Relaxed structures: Cmcm Nb2B3(010) on P21/c La2SiO5(100)

5 cells of Nb2B3(010) on 1 of La2SiO5(100), with [10-2] along [001]; the film is strained by +3.9% and −1.8% in the plane and −0.3% along its normal. The learned potential PET-MAD placed the film on the substrate, for up to three pairs of terminations. DFT then relaxed up to 6 Å on each side of the interface, with the rest of the substrate held and the rest of the film rigid, and the same atoms of each slab alone.

The interface (60 B, 24 La, 40 Nb, 60 O and 12 Si atoms), relaxed in r2SCAN+rVV10:
196
Lattice="7.0117 0 0 0 7.5015 0 0 0 57.6" pbc="T T F"
O 5.381 4.184 6.826
La 3.077 4.416 6.845
La 6.583 6.833 6.843
O 1.875 7.061 6.824
O 6.694 1.685 6.876
O 3.188 2.057 6.866
Si 2.995 0.573 7.456
Si 6.502 3.172 7.461
O 0.812 4.177 7.493
O 4.316 7.069 7.493
O 2.751 0.82 9.099
O 6.256 2.931 9.104
O 3.131 4.634 9.096
O 6.638 6.611 9.095
La 0.793 4.695 9.979
La 4.298 6.557 9.978
La 0.518 1.007 10.222
La 4.025 2.742 10.226
O 5.261 0.927 11.107
O 1.755 2.817 11.109
O 5.526 4.762 11.177
O 2.02 6.491 11.176
O 0.614 0.531 12.689
O 4.12 3.22 12.689
Si 5.333 4.335 12.74
Si 1.827 6.917 12.74
O 3.093 0.281 13.318
O 6.598 3.47 13.318
La 5.428 1.155 13.535
La 1.922 2.596 13.535
O 1.589 5.646 13.695
O 5.095 5.607 13.695
O 0.286 1.856 15.326
O 3.792 1.895 15.326
La 6.964 4.905 15.485
La 3.458 6.347 15.485
O 2.288 4.032 15.703
O 5.793 7.221 15.703
Si 0.047 0.585 16.281
Si 3.553 3.166 16.281
O 4.766 4.281 16.332
O 1.26 6.971 16.332
O 6.862 0.994 17.857
O 3.356 2.757 17.857
O 0.116 4.699 17.913
O 3.622 6.553 17.913
La 4.862 4.686 18.806
La 1.357 6.566 18.806
La 4.567 0.935 19.009
La 1.062 2.816 19.009
O 2.303 0.948 19.901
O 5.808 2.802 19.901
O 2.568 4.744 19.957
O 6.074 6.508 19.957
O 4.664 0.531 21.483
O 1.158 3.22 21.483
Si 2.371 4.335 21.534
Si 5.877 6.917 21.534
O 0.131 0.281 22.112
O 3.637 3.47 22.112
La 2.466 1.155 22.329
La 5.972 2.596 22.329
O 2.132 5.607 22.489
O 5.638 5.646 22.489
O 0.83 1.895 24.119
O 4.335 1.856 24.119
La 4.002 4.905 24.279
La 0.496 6.347 24.279
O 6.337 4.032 24.497
O 2.831 7.221 24.497
Si 4.097 0.585 25.075
Si 0.591 3.166 25.075
O 1.804 4.281 25.126
O 5.31 6.971 25.126
O 3.88 0.976 26.645
O 0.402 2.78 26.654
O 4.123 4.741 26.685
O 0.642 6.525 26.752
La 1.886 4.712 27.635
La 5.374 6.545 27.637
La 5.12 2.844 27.681
La 1.607 0.933 27.829
O 6.241 0.996 28.57
O 2.916 2.833 28.582
O 6.474 4.619 28.946
O 3.155 6.532 28.854
O 1.538 0.468 30.185
Si 2.762 6.896 30.429
Si 6.501 4.457 30.605
La 6.263 1.042 30.981
La 2.902 2.84 31.012
O 0.596 3.27 30.956
O 3.904 0.357 31.134
O 5.152 3.634 31.091
O 2.514 5.49 31.201
O 6.535 5.963 31.231
Nb 2.36 5.155 33.34
Nb 3.739 0.556 33.351
Nb 0.936 2.149 33.412
Nb 5.196 3.576 33.367
Nb 6.6 6.493 33.355
B 5.855 1.3 33.984
B 3.085 2.845 33.987
B 0.274 4.326 34.119
B 4.468 5.823 34.1
B 1.645 7.375 34.097
B 0.246 0.587 34.986
B 4.466 2.072 34.953
B 1.685 3.598 34.994
B 5.869 5.072 35.016
B 3.058 6.592 35.01
Nb 2.365 1.337 35.92
Nb 6.569 2.824 35.916
Nb 3.767 4.331 35.916
Nb 0.964 5.84 35.932
Nb 5.165 7.341 35.906
B 0.254 0.588 36.815
B 4.468 2.081 36.801
B 1.668 3.582 36.815
B 5.871 5.085 36.824
B 3.061 6.588 36.822
B 5.865 1.336 37.712
B 3.066 2.834 37.713
B 0.26 4.333 37.714
B 4.465 5.837 37.714
B 1.66 7.341 37.716
Nb 3.764 0.586 38.603
Nb 0.96 2.086 38.603
Nb 5.167 3.586 38.603
Nb 2.362 5.087 38.603
Nb 6.569 6.587 38.603
B 5.867 1.335 39.509
B 3.062 2.836 39.509
B 0.258 4.336 39.509
B 4.465 5.836 39.509
B 1.66 7.337 39.509
B 0.257 0.585 40.474
B 4.464 2.085 40.474
B 1.659 3.585 40.474
B 5.867 5.086 40.474
B 3.062 6.586 40.474
Nb 2.361 1.335 41.197
Nb 6.568 2.835 41.197
Nb 3.763 4.336 41.197
Nb 0.959 5.836 41.197
Nb 5.166 7.336 41.197
Nb 0.257 0.585 43.04
Nb 4.464 2.085 43.04
Nb 1.66 3.585 43.04
Nb 5.867 5.085 43.04
Nb 3.062 6.586 43.04
B 2.361 1.333 43.763
B 6.568 2.834 43.763
B 3.764 4.334 43.763
B 0.959 5.834 43.763
B 5.166 7.335 43.763
B 3.765 0.585 44.728
B 0.96 2.085 44.728
B 5.167 3.586 44.728
B 2.362 5.086 44.728
B 6.569 6.586 44.728
Nb 5.868 1.336 45.633
Nb 3.063 2.836 45.633
Nb 0.259 4.336 45.633
Nb 4.466 5.837 45.633
Nb 1.661 7.337 45.633
B 3.764 0.584 46.508
B 0.959 2.084 46.508
B 5.166 3.584 46.508
B 2.361 5.085 46.508
B 6.568 6.585 46.508
B 2.361 1.334 47.399
B 6.568 2.834 47.399
B 3.763 4.335 47.399
B 0.959 5.835 47.399
B 5.165 7.335 47.399
Nb 0.259 0.584 48.283
Nb 4.466 2.084 48.283
Nb 1.661 3.585 48.283
Nb 5.868 5.085 48.283
Nb 3.063 6.585 48.283
B 2.362 1.333 49.191
B 6.569 2.833 49.191
B 3.764 4.333 49.191
B 0.96 5.833 49.191
B 5.167 7.334 49.191
B 3.765 0.58 50.13
B 0.96 2.08 50.13
B 5.167 3.58 50.13
B 2.363 5.081 50.13
B 6.57 6.581 50.13
Nb 5.869 1.331 50.823
Nb 3.064 2.832 50.823
Nb 0.26 4.332 50.823
Nb 4.467 5.832 50.823
Nb 1.662 7.333 50.823

The strained slab of Cmcm Nb2B3(010) alone (60 B and 40 Nb atoms), relaxed in r2SCAN+rVV10:
100
Lattice="7.0117 0 0 0 7.5015 0 0 0 30.72" pbc="T T F"
Nb 3.751 0.626 6.623
Nb 0.946 2.127 6.623
Nb 5.153 3.627 6.623
Nb 2.348 5.127 6.623
Nb 6.555 6.628 6.623
B 5.854 1.377 7.322
B 3.049 2.877 7.322
B 0.245 4.377 7.322
B 4.452 5.878 7.322
B 1.647 7.378 7.322
B 0.245 0.626 8.222
B 4.452 2.127 8.222
B 1.647 3.627 8.222
B 5.854 5.127 8.222
B 3.049 6.628 8.222
Nb 2.348 1.376 9.153
Nb 6.555 2.877 9.153
Nb 3.75 4.377 9.153
Nb 0.946 5.877 9.153
Nb 5.153 7.378 9.153
B 0.245 0.627 10.057
B 4.452 2.127 10.057
B 1.647 3.627 10.057
B 5.854 5.128 10.057
B 3.049 6.628 10.057
B 5.854 1.377 10.952
B 3.049 2.877 10.952
B 0.245 4.377 10.952
B 4.452 5.878 10.952
B 1.647 7.378 10.952
Nb 3.751 0.627 11.845
Nb 0.946 2.127 11.845
Nb 5.153 3.627 11.845
Nb 2.349 5.128 11.845
Nb 6.556 6.628 11.845
B 5.853 1.377 12.751
B 3.049 2.877 12.751
B 0.244 4.377 12.751
B 4.451 5.877 12.751
B 1.646 7.378 12.751
B 0.244 0.626 13.716
B 4.451 2.126 13.716
B 1.646 3.626 13.716
B 5.853 5.127 13.716
B 3.048 6.627 13.716
Nb 2.348 1.376 14.439
Nb 6.554 2.877 14.439
Nb 3.75 4.377 14.439
Nb 0.945 5.877 14.439
Nb 5.152 7.377 14.439
Nb 0.244 0.626 16.282
Nb 4.451 2.126 16.282
Nb 1.646 3.626 16.282
Nb 5.853 5.127 16.282
Nb 3.048 6.627 16.282
B 2.348 1.375 17.005
B 6.555 2.875 17.005
B 3.75 4.375 17.005
B 0.946 5.875 17.005
B 5.153 7.376 17.005
B 3.751 0.626 17.971
B 0.946 2.127 17.971
B 5.153 3.627 17.971
B 2.349 5.127 17.971
B 6.556 6.627 17.971
Nb 5.855 1.377 18.875
Nb 3.05 2.877 18.875
Nb 0.245 4.378 18.875
Nb 4.452 5.878 18.875
Nb 1.648 7.378 18.875
B 3.75 0.625 19.75
B 0.946 2.125 19.75
B 5.153 3.626 19.75
B 2.348 5.126 19.75
B 6.555 6.626 19.75
B 2.347 1.375 20.641
B 6.554 2.876 20.641
B 3.75 4.376 20.641
B 0.945 5.876 20.641
B 5.152 7.377 20.641
Nb 0.245 0.625 21.525
Nb 4.452 2.125 21.525
Nb 1.647 3.626 21.525
Nb 5.854 5.126 21.525
Nb 3.05 6.626 21.525
B 2.348 1.374 22.433
B 6.555 2.874 22.433
B 3.751 4.374 22.433
B 0.946 5.875 22.433
B 5.153 7.375 22.433
B 3.751 0.621 23.372
B 0.947 2.121 23.372
B 5.154 3.621 23.372
B 2.349 5.122 23.372
B 6.556 6.622 23.372
Nb 5.856 1.373 24.065
Nb 3.051 2.873 24.065
Nb 0.246 4.373 24.065
Nb 4.453 5.873 24.065
Nb 1.648 7.374 24.065
